Relaxed structures from a DFT study of these cases:
- rutile TiO2 with 1 Ba for Ti and 2 F for O in 8 formula units; lowest arrangement found, stress-free
- anatase TiO2 with 1 Ba for Ti and 2 F for O in 8 formula units; lowest arrangement found, stress-free
- α-PbO2-type TiO2 with 1 Ba for Ti and 2 F for O in 8 formula units; lowest arrangement found, stress-free

They can include metastable forms, forms that only their symmetry keeps from distorting, and reference structures, such as a clean host or a free molecule. Many lattices were held, and may come from another functional. Learned potentials proposed many of the starting structures, and made any amorphous part.

A crystal, started in the rutile structure (BaTi7O14F2), loosely relaxed in PBEsol with the lattice free:
{"group": "Cm", "cell": {"a": 14.257, "b": 6.323, "c": 8.066, "beta": 123.94}, "sites": [["Ba", "2a", 0.492, 0.5, 0.9216], ["F", "2a", 0.2693, 0.5, 0.4393], ["F", "2a", 0.487, 0.5, 0.6197], ["O", "2a", 0.2113, 0, 0.871], ["O", "2a", 0.2285, 0.5, 0.0654], ["O", "2a", 0.254, 0, 0.5922], ["O", "2a", 0.4872, 0.5, 0.316], ["O", "2a", 0.4878, 0, 0.1987], ["O", "2a", 0.492, 0, 0.8982], ["O", "4b", 0.1062, 0.311, 0.6115], ["O", "4b", 0.1503, 0.2093, 0.21], ["O", "4b", 0.3307, 0.2954, 0.8858], ["O", "4b", 0.372, 0.1911, 0.3796], ["Ti", "2a", 0.1159, 0.5, 0.1548], ["Ti", "2a", 0.1237, 0, 0.6057], ["Ti", "2a", 0.2248, 0.5, 0.8288], ["Ti", "2a", 0.2544, 0, 0.3618], ["Ti", "2a", 0.3592, 0, 0.9118], ["Ti", "2a", 0.3683, 0.5, 0.3275], ["Ti", "2a", 0.4892, 0, 0.4275]]}

A crystal, started in the rutile structure (BaTi7O14F2), loosely relaxed in PBEsol with the lattice free:
{"group": "Cm", "cell": {"a": 14.239, "b": 6.343, "c": 7.879, "beta": 122.84}, "sites": [["Ba", "2a", 0.253, 0, 0.1649], ["F", "2a", 0.0294, 0, 0.6879], ["F", "2a", 0.241, 0, 0.5293], ["O", "2a", 0.0147, 0.5, 0.8348], ["O", "2a", 0.2484, 0.5, 0.4389], ["O", "2a", 0.2488, 0, 0.8531], ["O", "2a", 0.2521, 0.5, 0.1304], ["O", "2a", 0.4754, 0, 0.1326], ["O", "2a", 0.4876, 0.5, 0.306], ["O", "4b", 0.0908, 0.2073, 0.1255], ["O", "4b", 0.1318, 0.3091, 0.619], ["O", "4b", 0.3672, 0.311, 0.8523], ["O", "4b", 0.4103, 0.2117, 0.4528], ["Ti", "2a", 0.0133, 0.5, 0.6004], ["Ti", "2a", 0.1226, 0.5, 0.1496], ["Ti", "2a", 0.132, 0, 0.6006], ["Ti", "2a", 0.2509, 0.5, 0.6726], ["Ti", "2a", 0.3769, 0.5, 0.3861], ["Ti", "2a", 0.3861, 0, 0.8738], ["Ti", "2a", 0.4862, 0.5, 0.0697]]}

A crystal, started in the rutile structure (1 Ba, 2 F, 14 O and 7 Ti atoms), loosely relaxed in PBEsol with the lattice free:
24
Lattice="5.9142 5.8267 -0.129 4.5701 -4.4768 -0.0265 -5.1416 -0.6083 -5.91" pbc="T T T"
Ti 4.79 0.305 -5.88
O -2.877 1.581 -5.918
F -2.056 -2.036 -5.635
O 1.482 -0.461 -4.935
O -0.445 1.341 -4.883
Ti 2.568 -2.027 -4.698
O 4.061 1.248 -4.44
Ti 2.694 2.718 -4.39
O 1.27 4.059 -4.419
Ba -0.365 -0.589 -3.236
O 3.659 3.662 -3.202
O 1.78 -2.677 -3.097
Ti 4.81 0.238 -2.869
O 1.95 1.913 -2.906
O 3.592 -1.009 -2.543
O 4.48 1.645 -1.657
Ti 2.881 2.837 -1.662
O 6.218 -0.075 -1.649
Ti 2.538 -2.237 -1.472
O 3.69 -3.574 -1.179
F 1.004 -0.827 -1.067
O 7.168 2.63 -0.31
O 4.211 4.128 -0.337
Ti 5.895 1.33 -0.243

A crystal, started in the rutile structure (1 Ba, 2 F, 14 O and 7 Ti atoms), loosely relaxed in PBEsol with the lattice free:
24
Lattice="5.5685 5.6585 0.0665 4.4927 -4.6094 0.0376 -5.099 -0.5433 -5.9506" pbc="T T T"
O -1.822 -1.755 -5.876
Ti -0.505 -0.505 -5.835
Ti 1.919 -2.599 -4.554
O 0.759 -0.984 -4.504
O -0.985 0.719 -4.506
Ti 2.723 3.086 -4.258
F 4.328 1.698 -3.972
O 1.448 4.362 -4.041
F 3.041 -1.421 -3.281
Ti 0.453 0.462 -3.099
O 1.764 1.767 -3.116
O 1.205 -3.382 -2.782
O 3.549 3.63 -2.724
Ti 5.559 0.917 -2.602
O 3.746 -3.36 -1.899
O 1.063 -0.77 -1.852
Ti 2.285 -2.202 -1.479
O 4.09 1.21 -1.402
Ti 2.699 2.599 -1.416
O 5.925 -0.346 -1.275
O 3.539 3.309 0.019
O 6.136 -2.841 0.056
Ba 9.368 0.681 0.07
O 7.21 2.628 0.053

A crystal, started in the rutile structure (BaTi7O14F2), loosely relaxed in PBEsol with the lattice free:
{"group": "Imm2", "cell": {"a": 6.338, "b": 11.928, "c": 7.987}, "sites": [["Ba", "2a", 0, 0, 0.0912], ["F", "2a", 0, 0, 0.3923], ["F", "2a", 0, 0, 0.6952], ["O", "2b", 0, 0.5, 0.3086], ["O", "2b", 0, 0.5, 0.6162], ["O", "4d", 0, 0.2228, 0.3564], ["O", "4d", 0, 0.2642, 0.6831], ["O", "8e", 0.1898, 0.3832, 0.0144], ["O", "8e", 0.2063, 0.1587, 0.9628], ["Ti", "2b", 0, 0.5, 0.079], ["Ti", "4d", 0, 0.1382, 0.5315], ["Ti", "4d", 0, 0.2639, 0.9164], ["Ti", "4d", 0, 0.3735, 0.4741]]}

A crystal, started in the rutile structure (1 Ba, 2 F, 14 O and 7 Ti atoms), loosely relaxed in PBEsol with the lattice free:
24
Lattice="5.6141 5.5699 0.0977 4.587 -4.5199 -0.0519 -5.1288 -0.6216 -5.9305" pbc="T T T"
F -1.947 -2.016 -5.774
Ti -0.11 -4.562 -5.683
O 1.22 -3.345 -5.74
O 1.178 -0.796 -4.881
O -0.768 1.002 -4.802
Ti 2.475 -2.183 -4.571
O 4.199 1.372 -4.285
O 1.216 4.065 -4.33
Ti 2.449 2.487 -4.243
O 3.357 -1.241 -2.971
Ba -0.376 -0.671 -2.951
O 3.327 3.467 -2.972
O 1.62 -2.954 -2.948
Ti 4.625 0.061 -2.886
O 1.699 1.618 -2.93
Ti 2.478 -2.344 -1.473
O 5.853 -0.402 -1.548
O 4.149 1.308 -1.541
Ti 2.686 2.68 -1.457
O 3.841 -3.498 -1.145
F 1.241 -0.688 -1.062
O 3.669 3.602 -0.26
Ti 5.562 1.014 -0.136
O 6.881 2.35 -0.097

A crystal, started in the rutile structure (BaTi7O14F2), relaxed in PBEsol with the lattice free:
{"group": "Imm2", "cell": {"a": 6.333, "b": 11.875, "c": 7.932}, "sites": [["Ba", "2a", 0, 0, 0.0836], ["F", "4d", 0, 0.2217, 0.3397], ["O", "2a", 0, 0, 0.3886], ["O", "2a", 0, 0, 0.6957], ["O", "2b", 0, 0.5, 0.3071], ["O", "2b", 0, 0.5, 0.616], ["O", "4d", 0, 0.2642, 0.6766], ["O", "8e", 0.1897, 0.3817, 0.0108], ["O", "8e", 0.2102, 0.1605, 0.956], ["Ti", "2b", 0, 0.5, 0.0778], ["Ti", "4d", 0, 0.1155, 0.5405], ["Ti", "4d", 0, 0.2649, 0.9093], ["Ti", "4d", 0, 0.3716, 0.4795]]}

A crystal, started in the rutile structure (BaTi7O14F2), relaxed in r2SCAN+rVV10 with the lattice free:
{"group": "Imm2", "cell": {"a": 6.334, "b": 11.929, "c": 7.874}, "sites": [["Ba", "2a", 0, 0, 0.0839], ["F", "4d", 0, 0.2207, 0.337], ["O", "2a", 0, 0, 0.3903], ["O", "2a", 0, 0, 0.6984], ["O", "2b", 0, 0.5, 0.3064], ["O", "2b", 0, 0.5, 0.6169], ["O", "4d", 0, 0.2645, 0.6765], ["O", "8e", 0.1901, 0.3814, 0.0117], ["O", "8e", 0.2109, 0.1606, 0.9543], ["Ti", "2b", 0, 0.5, 0.0764], ["Ti", "4d", 0, 0.1154, 0.5419], ["Ti", "4d", 0, 0.2648, 0.9108], ["Ti", "4d", 0, 0.3713, 0.4793]]}

A crystal, started in the rutile structure (BaTi7O14F2), relaxed in LDA with the lattice free:
{"group": "Imm2", "cell": {"a": 6.285, "b": 11.785, "c": 7.825}, "sites": [["Ba", "2a", 0, 0, 0.0829], ["F", "4d", 0, 0.2217, 0.339], ["O", "2a", 0, 0, 0.389], ["O", "2a", 0, 0, 0.6985], ["O", "2b", 0, 0.5, 0.3073], ["O", "2b", 0, 0.5, 0.6177], ["O", "4d", 0, 0.2642, 0.6756], ["O", "8e", 0.1902, 0.3816, 0.0108], ["O", "8e", 0.2102, 0.1607, 0.9555], ["Ti", "2b", 0, 0.5, 0.0766], ["Ti", "4d", 0, 0.1159, 0.5418], ["Ti", "4d", 0, 0.2653, 0.9098], ["Ti", "4d", 0, 0.3717, 0.4789]]}

A crystal, started in the columbite structure (1 Ba, 2 F, 14 O and 7 Ti atoms), loosely relaxed in PBEsol with the lattice free:
24
Lattice="0.257 0.2318 5.0326 6.0267 5.8578 0.5018 -4.9861 4.9861 0.0159" pbc="T T T"
O -1.089 4.449 0.451
O -1.056 1.777 0.63
Ti 2.326 4.247 1.006
O 0.669 10.082 1.02
Ti 0.201 0.722 1.424
Ti -2.052 3.294 1.364
Ba 0.749 7.361 1.594
F 1.557 2.117 2.198
O 1.123 4.848 2.224
O -3.388 4.388 2.285
F 3.501 3.762 2.619
O -1.011 3.199 3.04
O 2.999 7.572 2.998
O -0.812 6.221 3.392
O 5.488 6.338 3.643
Ti -0.019 4.527 3.731
Ti -2.118 7.388 3.949
Ti -3.976 4.579 4.07
Ti 3.989 7.413 4.416
O 1.518 3.828 4.629
O -3.239 6.048 4.806
O -1.195 8.102 5.276
O 3.003 8.926 5.344
O 3.042 6.076 5.363

A crystal, started in the columbite structure (1 Ba, 2 F, 14 O and 7 Ti atoms), loosely relaxed in PBEsol with the lattice free:
24
Lattice="0.1943 -0.0639 5.0429 5.3997 5.9437 0.1076 -4.6575 5.332 -0.251" pbc="T T T"
Ti -2.607 4.294 0.259
O -0.684 4.789 0.282
O 4.062 5.07 0.307
O -0.754 7.613 0.289
O 3.193 8.411 0.359
Ba -0.04 1.758 1.089
Ti 3.054 3.955 1.189
Ti 0.576 6.45 1.391
O -3.693 4.69 1.623
O 1.576 4.862 2.083
O 1.671 7.51 2.239
F 2.084 2.241 2.386
O -0.625 9.066 2.6
O -0.459 6.059 2.922
F -0.442 3.327 3.144
Ti 0.456 10.309 3.242
O 4.199 6.651 3.319
Ti -1.648 7.202 3.809
Ti 0.694 4.637 3.871
Ti 2.671 7.524 3.888
O 1.888 9.409 4.016
O -2.755 5.923 4.353
O 1.951 3.422 4.732
O 1.67 6.176 4.674

A crystal, started in the columbite structure (1 Ba, 2 F, 14 O and 7 Ti atoms), loosely relaxed in PBEsol with the lattice free:
24
Lattice="0.2446 -0.2009 5.0222 5.0154 4.9486 0.0069 -5.965 5.7367 -0.4573" pbc="T T T"
F -3.738 3.821 -0.227
O -1.748 2.31 0.229
O -1.196 4.929 0.371
O 3.45 4.29 0.543
Ti -0.723 0.996 0.896
Ti 2.125 3.126 1.017
Ti -2.583 4.02 1.374
Ti 0.277 5.909 1.351
O 0.753 1.744 1.853
O -2.899 8.153 1.949
O 1.081 4.436 2.002
O -3.624 5.303 2.095
O 1.334 7.433 2.069
O 3.491 5.721 2.718
O -0.8 6.024 2.728
Ti -4.144 6.975 2.817
O -1.502 3.507 2.867
Ba -0.748 8.698 3.289
Ti 2.532 6.864 3.591
Ti -0.008 4.386 3.771
O 1.145 3.084 4.378
F -2.841 7.249 4.39
O 0.693 0.436 4.515
O 1.119 5.886 4.482

A crystal, started in the columbite structure (1 Ba, 2 F, 14 O and 7 Ti atoms), loosely relaxed in PBEsol with the lattice free:
24
Lattice="-0.2385 0.2495 4.9878 4.9438 4.9851 0.0529 -6.0371 5.9042 0.5015" pbc="T T T"
O -1.906 7.447 0.723
Ti 0.72 1.31 0.783
F 2.397 7.139 0.787
O -1.983 4.765 0.884
Ba 2.282 4.45 1.337
Ti -0.981 6.246 1.608
Ti -3.456 4.059 1.787
F -0.529 0.939 2.365
O -4.565 5.271 2.437
O 0.379 7.463 2.543
O -4.127 7.91 2.493
O 0.032 4.731 2.744
O -1.972 6.205 3.28
O -2.494 3.523 3.394
O -2.176 9.242 3.631
Ti -2.97 7.548 3.955
Ti -0.885 10.425 4.145
Ti -0.958 4.511 4.165
Ti 0.946 7.59 4.292
O -4.477 6.848 4.868
O 4.217 5.24 4.999
O -0.014 3.176 5.075
O 0.062 6.073 5.076
O 0.216 9.047 5.065

A crystal, started in the columbite structure (1 Ba, 2 F, 14 O and 7 Ti atoms), relaxed in PBEsol with the lattice free:
24
Lattice="-0.2893 -0.3708 4.9873 5.3583 6.4057 -0.6851 -4.4535 5.6606 -0.1488" pbc="T T T"
O 4.257 5.835 -0.545
O -0.636 7.221 -0.14
O -1.321 2.087 0.203
F -1.117 4.645 0.66
Ti 3.09 5.053 0.665
O 1.403 5.737 0.987
Ti -2.562 3.548 1.146
Ti -0.02 0.99 1.172
O 1.748 8.502 1.152
Ti 0.34 7.266 1.299
O -0.53 9.781 1.828
O -3.595 4.917 1.904
O 3.946 6.742 1.884
O 0.886 2.032 2.285
O -1.074 6.862 2.414
O -1.57 3.106 2.704
Ti 2.98 8.112 2.797
Ti 0.672 10.876 2.805
F 1.452 7 3.228
Ba 0.135 4.692 3.49
Ti -2.338 7.317 3.642
O 1.723 9.63 3.666
O -3.677 6.111 4.424
O 2.146 3.359 4.491

A crystal, started in the columbite structure (1 Ba, 2 F, 14 O and 7 Ti atoms), loosely relaxed in r2SCAN+rVV10 with the lattice free:
24
Lattice="-0.2778 -0.3586 4.9861 5.3554 6.3868 -0.6585 -4.4597 5.6507 -0.1463" pbc="T T T"
O 4.241 5.825 -0.519
O -0.617 7.226 -0.143
O -1.308 2.1 0.203
F -1.128 4.661 0.656
Ti 3.079 5.028 0.687
O 1.404 5.725 1.013
Ti -2.562 3.552 1.145
Ti -0.008 1.001 1.184
O 1.753 8.483 1.175
Ti 0.331 7.266 1.308
O -3.599 4.918 1.911
O 3.954 6.728 1.922
O -0.538 9.741 1.857
O 0.896 2.054 2.284
O -1.086 6.833 2.409
O -1.576 3.107 2.701
Ti 2.982 8.095 2.83
Ti 0.657 10.849 2.835
F 1.453 6.993 3.259
Ba 0.156 4.671 3.478
Ti -2.328 7.3 3.652
O 1.714 9.609 3.696
O -3.66 6.104 4.436
O 2.153 3.349 4.514

A crystal, started in the columbite structure (1 Ba, 2 F, 14 O and 7 Ti atoms), loosely relaxed in LDA with the lattice free:
24
Lattice="-0.285 -0.3731 4.9382 5.3477 6.3008 -0.6851 -4.4139 5.541 -0.1604" pbc="T T T"
O 4.242 5.716 -0.556
O -0.616 7.096 -0.157
O -1.311 2.031 0.203
F -1.067 4.564 0.639
Ti 3.081 4.969 0.669
O 1.414 5.666 0.983
Ti -2.498 3.475 1.125
O 1.804 8.35 1.123
Ti -0.013 0.954 1.166
Ti 0.329 7.195 1.289
O -0.463 9.503 1.763
O -3.562 4.823 1.867
O 3.937 6.579 1.863
O 0.875 2.014 2.267
O -1.074 6.706 2.364
O -1.532 3.045 2.683
Ti 0.691 10.648 2.746
Ti 2.975 7.969 2.758
F 1.427 6.906 3.188
Ba 0.171 4.616 3.444
Ti -2.323 7.152 3.59
O 1.766 9.444 3.614
O 2.138 3.3 4.447
O -3.647 5.961 4.366
